Relaxed surfaces of Cu3As4Mn4 (I-42m)

Miller indices refer to the conventional cell with roughly a = 5.2 Å, c = 12.7 Å. A slab's termination, or an adsorbate's site, needn't be the most stable one. Unless it was free, the lattice is the bulk crystal's, which may come from another functional.

A (101) slab (8 As, 6 Cu and 8 Mn atoms, net moment 0.1 μB), relaxed in RPBE with the first 11 atoms held:
22
Lattice="5.2211 0 0 -2.6105 6.9629 0 0 0 22.6885" pbc="T T F"
As 1.24 1.108 9.439
Mn 3.876 1.604 9.753
Cu 0 5.984 10.074
Cu 2.611 5.984 10.074
Mn 1.266 3.401 10.394
As -1.371 3.898 10.708
As 3.981 0.08 11.98
Mn 1.345 0.655 12.1
Cu 0 5.005 12.494
Mn 3.955 2.393 12.888
As 1.371 2.968 13.007
As 3.973 2.057 7.03
Mn 1.366 2.566 7.353
Cu 2.838 0.084 7.755
Mn -1.252 4.264 8.122
As 1.357 4.95 8.084
As -1.261 6.117 14.484
Mn 1.342 6.676 14.603
Cu 2.657 4.073 14.815
Cu 0.052 4.041 14.892
Mn 1.347 1.557 15.171
As 3.958 2.04 15.589

A (101) slab (8 As, 6 Cu and 8 Mn atoms, net moment 0.1 μB), relaxed in RPBE with the first 13 atoms held:
22
Lattice="5.2211 0 0 -2.6105 6.9629 0 0 0 22.6885" pbc="T T F"
As 3.973 2.057 5.78
Mn 1.366 2.566 6.103
Cu 2.838 0.084 6.505
As 1.357 4.95 6.834
Mn -1.252 4.264 6.872
As 1.24 1.108 8.189
Mn 3.876 1.604 8.503
Cu 0 5.984 8.824
Cu 2.611 5.984 8.824
Mn 1.266 3.401 9.144
As -1.371 3.898 9.458
As 3.981 0.08 10.73
Mn 1.345 0.655 10.85
Cu -0.133 5.096 11.262
Mn 3.95 2.412 11.639
As 1.358 3.038 11.672
As -1.275 6.162 13.274
Mn 1.33 6.718 13.355
Cu 2.642 4.111 13.515
Cu 0.052 4.077 13.615
Mn 1.341 1.625 13.862
As 3.947 2.091 14.322

A (101) slab with H added as an adsorbate (8 As, 6 Cu, 1 H and 8 Mn atoms), relaxed in RPBE with the first 13 atoms held:
23
Lattice="5.2211 0 0 -2.6105 6.9629 0 0 0 22.6885" pbc="T T F"
As 3.973 2.057 5.78
Mn 1.366 2.566 6.103
Cu 2.838 0.084 6.505
As 1.357 4.95 6.834
Mn -1.252 4.264 6.872
As 1.24 1.108 8.189
Mn 3.876 1.604 8.503
Cu 0 5.984 8.824
Cu 2.611 5.984 8.824
Mn 1.266 3.401 9.144
As -1.371 3.898 9.458
As 3.981 0.08 10.73
Mn 1.345 0.655 10.85
Cu -0.091 5.052 11.25
Mn 3.958 2.42 11.698
As 1.376 3.04 11.666
As -1.299 6.181 13.12
Mn 1.316 6.659 13.364
Cu 0.036 4.092 13.723
Cu 2.623 4.113 13.68
Mn 1.344 1.598 13.804
As 3.946 2.056 14.354
H 1.324 5.004 14.401

A (101) slab with H added as an adsorbate (8 As, 6 Cu, 1 H and 8 Mn atoms, net moment 0.6 μB), relaxed in RPBE with the first 13 atoms held:
23
Lattice="5.2211 0 0 -2.6105 6.9629 0 0 0 22.6885" pbc="T T F"
As 3.973 2.057 5.78
Mn 1.366 2.566 6.103
Cu 2.838 0.084 6.505
As 1.357 4.95 6.834
Mn -1.252 4.264 6.872
As 1.24 1.108 8.189
Mn 3.876 1.604 8.503
Cu 0 5.984 8.824
Cu 2.611 5.984 8.824
Mn 1.266 3.401 9.144
As -1.371 3.898 9.458
As 3.981 0.08 10.73
Mn 1.345 0.655 10.85
Cu -0.11 5.063 11.292
As 1.375 3.03 11.625
Mn 3.958 2.421 11.672
As -1.3 6.158 13.251
Mn 1.301 6.701 13.31
Cu 0.033 4.101 13.72
Cu 2.622 4.114 13.657
Mn 1.346 1.661 13.874
As 3.951 2.007 14.287
H 1.343 3.493 14.615

A (101) slab with CH3 added as an adsorbate (8 As, 1 C, 6 Cu, 3 H and 8 Mn atoms, net moment 0.5 μB), relaxed in RPBE with the first 12 atoms held:
26
Lattice="5.2211 0 0 -2.6105 6.9629 0 0 0 22.6885" pbc="T T F"
As 3.958 2.04 5.849
Mn 1.347 1.557 6.268
Cu 0.052 4.041 6.546
Cu 2.657 4.073 6.624
Mn 1.342 6.676 6.835
As -1.261 6.117 6.954
As 1.371 2.968 8.431
Mn 3.955 2.393 8.55
Cu 0 5.005 8.945
Mn 1.345 0.655 9.339
As 3.981 0.08 9.458
As -1.371 3.898 10.73
Mn 1.266 3.425 11.137
Cu -0.009 5.954 11.344
Cu 2.576 5.974 11.442
Mn 3.935 1.606 11.7
As 1.277 1.082 12.027
Mn -1.239 4.249 13.297
As 1.357 4.873 13.399
Cu 2.845 0.007 13.657
As 4.03 1.983 14.276
Mn 1.429 2.508 14.358
C 1.433 2.778 16.395
H 2.347 3.298 16.708
H 0.549 3.366 16.674
H 1.387 1.786 16.866

A (101) slab with CH3 added as an adsorbate (8 As, 1 C, 6 Cu, 3 H and 8 Mn atoms, net moment 0.7 μB), relaxed in RPBE with the first 13 atoms held:
26
Lattice="5.2211 0 0 -2.6105 6.9629 0 0 0 22.6885" pbc="T T F"
As 3.973 2.057 5.78
Mn 1.366 2.566 6.103
Cu 2.838 0.084 6.505
As 1.357 4.95 6.834
Mn -1.252 4.264 6.872
As 1.24 1.108 8.189
Mn 3.876 1.604 8.503
Cu 0 5.984 8.824
Cu 2.611 5.984 8.824
Mn 1.266 3.401 9.144
As -1.371 3.898 9.458
As 3.981 0.08 10.73
Mn 1.345 0.655 10.85
Cu -0.12 5.088 11.241
Mn 3.941 2.419 11.606
As 1.344 2.995 11.71
As -1.269 6.219 13.225
Mn 1.331 6.728 13.311
Cu 2.645 4.165 13.462
Cu 0.055 4.125 13.589
Mn 1.336 1.629 14.148
As 3.94 2.135 14.2
C 1.315 1.241 16.174
H 0.42 0.667 16.444
H 2.218 0.68 16.449
H 1.306 2.215 16.682

A (101) slab with CH3 added as an adsorbate (8 As, 1 C, 6 Cu, 3 H and 8 Mn atoms, net moment 0.2 μB), relaxed in RPBE with the first 13 atoms held:
26
Lattice="5.2211 0 0 -2.6105 6.9629 0 0 0 22.6885" pbc="T T F"
As 3.973 2.057 5.78
Mn 1.366 2.566 6.103
Cu 2.838 0.084 6.505
As 1.357 4.95 6.834
Mn -1.252 4.264 6.872
As 1.24 1.108 8.189
Mn 3.876 1.604 8.503
Cu 0 5.984 8.824
Cu 2.611 5.984 8.824
Mn 1.266 3.401 9.144
As -1.371 3.898 9.458
As 3.981 0.08 10.73
Mn 1.345 0.655 10.85
Cu -0.064 5.036 11.266
Mn 3.961 2.434 11.71
As 1.383 3.045 11.682
As -1.337 6.14 13.085
Mn 1.283 6.633 13.346
Cu 2.583 4.099 13.721
Mn 1.326 1.549 13.768
Cu 0.081 4.116 13.78
As 3.942 2.026 14.313
C 1.285 4.959 15.389
H 1.304 6.05 15.569
H 2.186 4.552 15.879
H 0.428 4.57 15.965
